Relaxed crystal structures

LiFe2Pd2 (I4/mmm), relaxed in r2SCAN:
{"group": "I4/mmm", "cell": {"a": 2.937, "c": 15.192}, "sites": [["Li", "2a", 0, 0, 0], ["Fe", "4e", 0, 0, 0.2027], ["Pd", "4e", 0, 0, 0.3999]]}
